Relaxed structures: amorphous Ge34Te36Se30

A learned potential made each cell by melting and quenching, and DFT then relaxed it at 0 K.

A cell of the glass, with its volume free (34 Ge, 30 Se and 36 Te atoms), relaxed in r2SCAN+rVV10:
100
Lattice="14.648 0 0 0 14.648 0 0 0 14.648" pbc="T T T"
Se 0.095 6.623 0.392
Ge 10.489 3.802 0.839
Se 6.867 14.022 0.807
Ge 5.172 1.163 0.937
Te 1.185 2.138 1.004
Se 6.042 3.306 1.447
Se 8.861 9.79 1.405
Te 12.389 9.993 1.403
Ge 6.492 9.798 1.455
Te 2.369 9.485 1.621
Ge 14.547 8.518 1.887
Se 0.236 12.892 1.98
Te 10.931 13.033 2.049
Se 5.635 7.691 2.096
Te 12.46 4.662 2.403
Te 9.202 2.303 2.588
Ge 2.682 12.201 2.673
Ge 0.394 0.389 2.891
Se 5.539 11.249 3.075
Ge 7.755 6.998 3.205
Te 4.259 0.51 3.253
Ge 6.573 13.507 3.597
Ge 11.442 2.743 3.784
Se 3.035 6.138 3.83
Ge 9.164 9.966 3.779
Se 12.819 0.757 3.945
Ge 2.354 8.438 4.079
Te 11.4 8.627 4.069
Se 14.633 7.989 4.236
Ge 2.324 2.855 4.265
Te 9.503 12.488 4.344
Te 6.842 4.875 4.681
Se 0.074 3.947 5.105
Se 7.544 8.839 5.051
Te 1.507 0.378 5.33
Ge 4.554 5.54 5.554
Te 3.305 10.308 5.557
Te 13.834 11.561 5.566
Se 11.216 3.596 6.022
Se 8.136 1.321 6.081
Te 5.503 12.954 6.248
Ge 13.82 1.642 6.311
Se 3.542 3.543 6.543
Te 9.79 7 6.506
Ge 12.44 9.398 6.49
Ge 7.968 11.624 6.869
Ge 1.246 4.243 7.141
Te 12.663 13.602 7.2
Ge 1.167 10.369 7.275
Se 4.929 7.028 7.357
Ge 9.793 2.307 7.515
Ge 6.813 0.068 7.644
Se 1.083 6.593 7.585
Se 10.701 10.696 7.678
Te 12.154 6.739 7.867
Ge 9.402 8.841 8.391
Te 1.812 12.749 8.391
Se 7.168 9.879 8.498
Se 8.41 3.877 8.683
Te 0.506 2.563 8.892
Ge 3.072 6.794 8.859
Se 5.384 1.403 9
Te 8.58 13.386 8.995
Te 11.353 1.117 9.278
Ge 14.063 12.659 9.295
Se 13.533 10.265 9.404
Ge 12.243 3.718 9.731
Se 4.727 12.186 9.806
Te 3.112 9.141 9.945
Te 6.583 7.038 10.117
Se 3.178 4.892 10.289
Te 10.467 7.615 10.524
Ge 7.089 11.659 10.587
Ge 4.69 14.406 10.591
Ge 0.617 9.197 10.7
Te 9.629 4.249 10.88
Se 14.401 6.984 11.09
Ge 5.135 5.411 11.548
Te 13.522 13.892 11.543
Te 2.638 1.088 11.626
Te 8.149 8.378 11.976
Se 6.151 3.329 12.117
Te 13.28 3.61 12.227
Se 6.429 14.228 12.217
Te 9.174 1.848 12.615
Te 12.293 11.617 12.629
Te 9.658 12.305 12.715
Se 0.608 9.982 12.97
Ge 13.981 7.949 13.222
Te 11.487 8.537 13.62
Te 5.683 10.242 13.645
Ge 11.465 2.443 13.651
Se 4.986 6.316 13.75
Ge 5.467 12.816 13.907
Ge 6.592 4.547 14.12
Ge 3.041 0.852 14.244
Se 12.333 0.385 14.428
Te 8.951 5.68 14.476
Te 2.893 12.886 14.491
Ge 9.922 14.334 14.483

A cell of the glass, with its volume free (34 Ge, 30 Se and 36 Te atoms), relaxed in r2SCAN+rVV10:
100
Lattice="14.6988 0 0 0 14.6988 0 0 0 14.6988" pbc="T T T"
Te 3.181 11.098 0.075
Te 2.374 4.082 0.521
Se 11.095 10.38 0.515
Te 6.236 1.892 0.571
Se 9.242 4.6 0.557
Se 12.104 14.312 1.017
Ge 14.159 0.791 1.38
Ge 14.537 5.005 1.374
Te 3.905 0.664 1.528
Se 11.82 6.782 1.779
Te 3.944 7.839 2.07
Te 6.122 11.938 2.199
Se 1.029 13.923 2.241
Ge 1.245 7.904 2.333
Ge 8.338 13.253 2.301
Ge 9.608 6.047 2.439
Te 8.118 8.298 2.353
Ge 10.529 9.953 2.858
Te 0.284 10.194 3.121
Te 13.746 2.564 3.23
Te 4.443 5.265 3.226
Te 7.983 0.957 3.415
Ge 10.442 2.475 3.437
Se 0.504 6.079 3.578
Se 10.003 12.238 3.625
Ge 5.266 14.077 3.595
Te 1.878 2.606 4.293
Ge 1.479 0.013 4.508
Ge 12.656 0.169 4.457
Te 9.426 4.694 4.602
Te 4.242 9.005 4.862
Te 3.283 13.044 5.132
Se 11.972 7.76 5.173
Ge 13.817 9.346 5.246
Te 4.581 2.587 5.378
Ge 4.502 6.484 5.501
Ge 8.814 14.458 5.85
Te 11.17 1.815 6.02
Se 6.774 12.863 6.129
Se 14.43 14.388 6.058
Te 12.579 11.359 6.354
Te 6.787 6.078 6.636
Te 12.982 4.838 6.749
Se 8.808 9.388 6.684
Se 0.663 8.368 6.767
Ge 11.187 9.241 6.916
Se 2.772 5.844 7.059
Ge 8.241 11.615 7.426
Ge 3.493 3.632 7.516
Te 8.16 1.746 7.557
Te 4.798 9.683 7.656
Ge 13.772 7.003 7.963
Se 10.171 12.986 7.994
Se 1.815 11.686 8.285
Se 1.613 2.453 8.412
Te 5.696 0.885 8.504
Ge 5.946 7.491 8.613
Ge 14.444 3.919 8.73
Se 11.949 8.24 8.95
Ge 2.513 9.424 9.17
Se 5.103 3.408 9.302
Se 7.246 11.521 9.616
Se 0.206 6.009 9.84
Se 13.27 13.194 9.863
Te 10.124 4.753 9.968
Ge 9.072 12.918 10.143
Te 7.995 7.918 10.152
Ge 4.235 12.661 10.175
Te 13.371 2.128 10.31
Te 4.4 6.187 10.306
Ge 0.729 12.267 10.262
Se 4.089 10.249 11.019
Se 8.798 0.302 11.208
Ge 6.386 0.509 11.219
Te 7.947 3.883 11.455
Te 2.174 14.045 11.474
Ge 11.729 3.613 11.635
Ge 6.702 6.219 11.632
Te 10.635 11.443 11.75
Te 0.137 10.184 11.791
Se 5.845 13.069 12.196
Ge 12.579 13.214 12.153
Te 2.024 4.509 12.495
Te 5.21 2.409 12.755
Te 10.04 7.668 12.855
Ge 2.686 9.384 12.854
Se 12.906 5.111 13.102
Se 10.613 2.171 13.205
Ge 12.346 0.598 13.553
Se 7.332 10.381 13.748
Se 14.522 1.542 13.832
Te 14.195 11.987 13.79
Ge 3.787 13.578 13.772
Ge 2.728 6.677 13.922
Se 6.111 6.888 13.869
Ge 9.391 11.514 14.129
Ge 11.069 5.878 14.396
Ge 8.024 8.218 14.392
Te 0.231 7.573 14.648
Se 8.925 13.748 14.685

A cell of the glass, with its volume free (34 Ge, 30 Se and 36 Te atoms), relaxed in r2SCAN+rVV10:
100
Lattice="14.7462 0 0 0 14.7462 0 0 0 14.7462" pbc="T T T"
Se 3.282 6.72 0.078
Ge 12.399 9.478 0.288
Te 6.231 4.369 0.523
Ge 8.611 6.345 0.534
Te 5.226 11.561 0.508
Ge 13.163 2.452 0.68
Ge 6.877 13.777 0.651
Se 6.985 8.264 0.97
Ge 3.466 13.417 1.014
Te 8.735 1.742 1.099
Te 4.897 0.879 1.355
Ge 5.165 6.566 1.532
Te 11.035 7.56 1.507
Te 14.686 0.57 1.59
Se 2.128 9.893 1.643
Se 11.256 13.796 1.845
Se 13.135 10.773 2.173
Te 11.463 3.195 2.56
Se 7.73 12.916 2.755
Ge 0.178 9.383 2.929
Ge 9.295 14.665 2.901
Se 10.02 9.472 3.007
Se 14.46 7.052 3.145
Ge 7.869 8.567 3.224
Te 2.165 13.31 3.292
Ge 3.601 0.762 3.712
Te 3.862 6.859 3.748
Ge 0.345 1.782 3.846
Se 2.458 2.867 3.863
Te 13.544 3.798 4.313
Se 7.929 6.443 4.283
Se 6.483 10.165 4.266
Se 9.35 1.171 4.952
Se 1.053 10.092 5.016
Te 12.939 7.398 5.167
Ge 5.857 6.795 5.421
Se 9.564 12.196 5.461
Ge 12.701 14.397 5.47
Se 0.493 0.139 5.571
Te 4.711 0.995 6.025
Te 6.029 13.379 6.271
Ge 6.08 9.094 6.365
Ge 8.548 14.132 6.365
Se 13.105 12.006 6.521
Ge 0.145 8.468 6.555
Se 5.351 4.849 6.651
Te 9.631 4.099 6.829
Te 10.08 8.82 6.813
Te 3.879 10.369 6.8
Te 2.011 6.672 6.857
Ge 10.834 11.338 7.294
Se 12.381 0.518 7.854
Ge 7.264 4.257 7.911
Se 13.635 3.995 8.127
Te 7.842 9.507 8.272
Ge 0.366 1.662 8.364
Se 2.468 3.312 8.632
Ge 13.536 13.288 8.56
Se 6.539 2.139 8.735
Ge 0.982 5.158 8.684
Te 14.093 9.513 8.755
Te 1.353 13.456 8.788
Te 9.294 14.388 8.971
Ge 10.037 4.978 9.277
Te 11.695 7.021 9.503
Te 3.73 10.063 9.55
Se 7.79 5.696 9.702
Ge 10.274 11.893 9.744
Te 6.845 13.524 9.901
Ge 1.269 10.98 10.19
Ge 13.062 3.473 10.475
Se 12.531 12.436 10.503
Te 10.552 2.938 10.794
Se 14.518 1.631 10.919
Ge 5.501 2.531 10.891
Se 3.722 0.992 11.033
Te 0.876 6.402 11.041
Ge 2.147 3.016 11.299
Te 4.544 4.966 11.325
Ge 13.106 5.778 11.344
Ge 9.958 9.714 11.916
Te 6.461 8.102 12.186
Te 3.065 9.605 12.633
Ge 4.527 11.92 12.554
Ge 6.997 14.152 12.568
Te 7.294 2.126 12.688
Te 9.039 6.94 12.675
Te 7.52 10.593 12.788
Se 9.466 13.663 12.804
Te 2.237 13.648 13.359
Se 12.18 1.289 13.565
Te 11.911 5.735 13.685
Se 11.118 10.969 13.797
Ge 3.987 4.632 13.916
Se 14.233 8.393 13.94
Se 0.15 12.288 13.887
Ge 1.104 10.125 14.244
Te 2.263 2.747 14.425
Te 14.588 4.376 14.359
Ge 10.416 0.133 14.621

A cell of the glass, with its volume free (34 Ge, 30 Se and 36 Te atoms), relaxed in r2SCAN+rVV10:
100
Lattice="14.627 0 0 0 14.627 0 0 0 14.627" pbc="T T T"
Te 10.402 9.722 0.105
Te 8.503 5.763 0.401
Se 11.914 3.341 0.526
Te 4.348 1.055 0.73
Ge 5.499 3.373 1.285
Se 3.826 5.059 1.326
Te 7.939 9.708 1.333
Te 2.087 12.11 1.344
Ge 12.408 8.532 1.61
Ge 2.224 3.082 1.818
Te 7.858 12.471 2.034
Te 0.019 0.518 2.237
Te 1.553 7.967 2.185
Se 0.208 4.786 2.293
Ge 13.404 2.86 2.412
Ge 8.743 4.775 2.971
Te 13.08 10.757 2.952
Ge 2.501 10.24 3.108
Se 11.45 7.029 3.327
Te 8.589 0.8 3.402
Se 6.556 3.428 3.412
Te 5.028 9.719 3.524
Ge 5.921 12.162 3.789
Te 4.035 13.989 3.77
Te 7.602 7.02 4.121
Te 10.709 13.725 4.058
Ge 4.408 5.045 4.152
Se 2.907 3.018 4.354
Te 11.934 3.23 4.505
Te 2.217 6.886 4.682
Se 9.591 10.48 4.681
Ge 0.813 4.492 4.833
Ge 9.901 8.133 4.755
Te 0.16 0.111 4.974
Ge 12.291 0.76 5.29
Ge 14.05 10.096 5.255
Se 1.696 10.858 5.269
Se 13.827 7.804 5.992
Se 6.672 12.498 6.036
Te 8.955 3.571 6.107
Ge 8.325 0.849 6.17
Ge 5.037 14.239 6.178
Se 6.012 1.663 6.612
Se 5.33 5.141 6.615
Ge 7.524 6.349 6.786
Ge 10.54 10.362 6.88
Se 6.53 8.786 6.98
Se 10.383 7.978 7.123
Te 12.888 11.462 7.146
Ge 4.09 7.249 7.268
Te 1.887 5.482 7.677
Se 3.246 13.816 7.738
Te 12.099 0.697 7.883
Ge 0.512 7.658 8.024
Te 14.533 2.018 8.245
Se 9.19 11.707 8.345
Se 1.983 9.455 8.46
Te 11.561 4.691 8.634
Ge 9.268 3.54 8.661
Ge 6.351 8.812 9.284
Se 8.967 1.282 9.353
Te 3.878 3.068 9.359
Ge 4.066 0.453 9.562
Se 7.79 5.036 9.816
Se 4.734 7.092 9.83
Se 13.71 7.249 9.89
Se 5.365 10.903 9.872
Se 6.118 14.161 10.323
Ge 9.451 10.592 10.427
Se 8.41 8.418 10.472
Ge 6.12 3.561 10.587
Ge 2.98 8.898 10.672
Te 0.278 3.635 10.828
Ge 14.458 0.799 10.882
Ge 7.285 1.474 11.029
Ge 12.302 4.139 11.037
Te 12.547 12.789 11.059
Te 11.853 10.113 11.275
Se 11.427 1.96 11.543
Ge 0.902 7.455 11.491
Te 2.412 14.519 11.544
Ge 6.274 10.926 12.091
Se 8.393 11.979 12.08
Te 1.252 11.381 12.161
Te 11.407 6.1 12.416
Se 5.435 4.676 12.597
Te 3.723 2.166 12.773
Te 6.333 8.468 12.989
Te 0.756 5.413 13.253
Te 14.593 9.208 13.301
Te 8.108 1.518 13.494
Se 5.099 12.312 13.576
Se 14.375 0.494 13.703
Ge 12.167 1.39 13.745
Ge 12.992 12.846 13.797
Ge 3.174 10.962 13.913
Ge 7.103 3.831 14.148
Te 3.753 8.409 14.113
Se 10.963 14.199 14.532
Ge 12.944 5.832 14.594

A cell of the glass, with its volume free (34 Ge, 30 Se and 36 Te atoms), relaxed in r2SCAN+rVV10:
100
Lattice="14.6905 0 0 0 14.6905 0 0 0 14.6905" pbc="T T T"
Se 13.458 4.84 0.115
Ge 11.844 0.015 0.187
Se 1.792 14.234 0.229
Te 6.399 8.332 0.621
Se 13.148 12.252 0.659
Ge 14.533 2.831 0.765
Ge 10.888 11.675 1.294
Te 7.769 2.283 1.711
Te 9.818 5.909 1.699
Se 10.52 9.352 1.665
Se 2.603 6.411 1.768
Ge 8.417 13.679 1.786
Se 12.936 1.469 1.97
Ge 2.32 8.745 2.052
Te 1.959 3.167 2.207
Ge 8.158 9.548 2.201
Ge 1.796 0.532 2.469
Se 7.063 11.69 2.706
Te 14.472 9.235 3.001
Te 4.271 14.341 3.047
Ge 5.68 7.874 3.123
Se 10.564 13.139 3.101
Ge 8.96 4.005 3.193
Te 5.107 5.33 3.458
Ge 14.208 14.454 3.483
Te 3.943 9.712 3.829
Se 13.076 5.814 3.859
Ge 6.145 1.895 3.964
Se 7.732 8.358 4.26
Se 10.707 3.013 4.534
Te 0.72 11.326 4.55
Ge 14.479 7.374 4.939
Te 8.135 0.205 4.954
Se 1.99 6.561 5.006
Ge 7.909 12.106 5.029
Te 7.264 4.566 5.087
Se 13.843 1.477 5.266
Te 11.215 10.186 5.284
Ge 11.753 4.864 5.599
Ge 4.134 14.127 5.684
Se 2.625 3.178 5.821
Se 10.029 6.352 6.284
Te 5.475 12.045 6.406
Se 1.882 13.801 6.391
Ge 1.129 1.419 6.492
Ge 13.471 11.079 6.576
Se 5.035 6.344 6.878
Se 5.066 1.168 6.999
Ge 11.252 8.266 6.997
Ge 2.799 7.049 7.176
Te 13.908 8.317 7.326
Se 13.059 4.17 7.432
Te 10.533 12.856 7.367
Ge 7.021 14.395 7.502
Se 2.933 9.382 7.602
Ge 2.641 3.677 8.177
Se 6.879 9.552 8.274
Te 10.111 2.627 8.353
Se 1.568 5.739 8.714
Se 1.114 1.95 8.834
Ge 11.061 0.191 8.884
Ge 12.439 11.836 9.115
Ge 5.454 5.834 9.151
Ge 4.676 9.297 9.256
Ge 11.604 4.865 9.389
Se 7.829 5.842 9.398
Te 13.493 14.342 9.353
Se 4.674 3.616 9.513
Te 10.658 8.776 9.492
Te 7.808 1.828 9.715
Ge 8.132 8.198 9.811
Te 8.042 12.364 9.868
Se 4.473 7.387 10.631
Te 0.893 9.677 10.697
Se 13.332 3.94 10.926
Te 4.209 11.152 10.969
Te 9.413 14.462 11.115
Te 3.579 0.39 11.176
Te 10.998 11.793 11.619
Ge 6.653 11.293 11.861
Te 0.569 12.126 11.873
Te 2.088 2.48 12.083
Te 7.806 8.945 12.309
Te 5.867 0.458 12.749
Se 10.529 6.043 12.682
Se 13.273 0.356 12.839
Te 6.844 4.766 12.839
Te 1.835 6.137 12.758
Ge 12.097 4.257 12.898
Ge 0.979 8.522 13.052
Ge 13.111 11.281 13.116
Te 10.383 2.427 13.63
Te 13.141 8.712 13.702
Ge 0.557 1.226 13.777
Te 5.859 12.7 13.977
Ge 9.111 4.718 14.176
Te 4.767 4.004 14.409
Ge 3.971 6.574 14.358
Te 2.498 10.084 14.541
Se 9.241 12.337 14.471

A cell of the glass, with its volume free (34 Ge, 30 Se and 36 Te atoms), relaxed in r2SCAN+rVV10:
100
Lattice="14.7873 0 0 0 14.7873 0 0 0 14.7873" pbc="T T T"
Te 10.812 9.977 0.056
Se 0.641 1.178 0.279
Se 4.285 10.49 0.383
Te 6.198 4.439 0.696
Ge 5.066 12.796 0.934
Te 3.858 2.98 0.967
Te 6.907 7.869 1.173
Ge 8.433 9.955 1.277
Te 12.841 3.345 1.404
Se 12.752 7.352 1.481
Se 9.456 13.563 1.716
Te 1.395 9.439 1.922
Te 2.667 13.635 2.086
Se 9.695 5.121 2.152
Te 12.418 11.479 2.28
Ge 13.697 9.244 2.655
Ge 8.568 11.754 3.035
Ge 8.016 6.683 3.192
Te 11.626 1.711 3.273
Te 7.378 1.897 3.346
Te 1.688 5.667 3.329
Ge 11.395 6.562 3.28
Ge 1.512 11.648 3.35
Te 6.132 12.7 3.514
Ge 9.551 3.183 3.793
Te 0.853 3.213 4.235
Te 14.077 12.549 4.338
Te 6.098 5.45 4.432
Te 9.732 8.22 4.4
Se 12.634 5.105 4.636
Ge 14.511 6.575 4.803
Se 5.564 8.687 4.762
Se 13.649 8.78 4.997
Se 9.623 11.651 5.101
Ge 9.663 14.189 5.133
Se 4.354 0.923 5.224
Ge 5.136 10.973 5.293
Te 2.636 11.41 5.681
Ge 6.626 1.427 5.814
Se 9.751 4.176 5.929
Ge 7.571 5.062 6.528
Se 11.712 14.459 6.529
Se 7.758 14.368 6.741
Ge 0.888 3.895 6.763
Se 0.377 6.219 7.045
Te 1.32 14.587 7.148
Ge 5.811 8.587 7.167
Ge 3.405 1.36 7.352
Se 5.999 10.938 7.534
Se 12.137 10.705 7.603
Se 3.058 3.704 7.687
Te 6.599 3.103 7.874
Te 7.935 7.261 7.944
Se 3.779 7.598 8.068
Te 13.651 3.064 8.217
Ge 11.576 12.936 8.297
Se 11.756 7.435 8.928
Ge 14.671 0.823 9.042
Te 9.096 12.68 8.995
Se 4.791 0.506 9.079
Ge 11.287 9.69 9.565
Te 1.271 10.492 9.748
Se 10.46 4.377 9.761
Ge 2.945 13.809 9.948
Ge 3.211 8.729 10.079
Te 13.298 13.679 10.12
Te 8.821 10.069 10.231
Te 0.979 5.327 10.376
Se 9.203 1.279 10.484
Ge 10.798 6.435 10.865
Ge 13.926 8.266 10.958
Te 6.673 13.125 11.063
Te 1.351 0.888 11.212
Te 6.31 4.269 11.25
Te 5.268 9.726 11.303
Te 3.931 2.793 11.448
Ge 10.434 2.936 11.629
Se 12.462 10.187 11.559
Ge 2.302 7.135 11.774
Te 12.99 2.295 12.038
Te 8.857 7.49 12.021
Ge 8.327 14.712 12.218
Ge 14.154 4.698 12.292
Ge 1.363 10.743 12.369
Se 12.521 6.453 12.63
Te 4.256 13.703 12.628
Se 10.398 13.669 12.807
Ge 3.76 11.104 12.941
Se 0.714 8.498 13.078
Ge 7.358 3.302 13.392
Te 4.095 6.526 13.549
Ge 2.953 4.169 13.577
Se 9.68 3.828 13.673
Te 14.553 12.149 13.807
Se 7.149 1.003 13.986
Se 0.658 4.72 14.271
Se 7.435 11.252 14.25
Ge 1.688 13.944 14.281
Ge 9.583 12.272 14.495
Ge 13.019 1.104 14.695
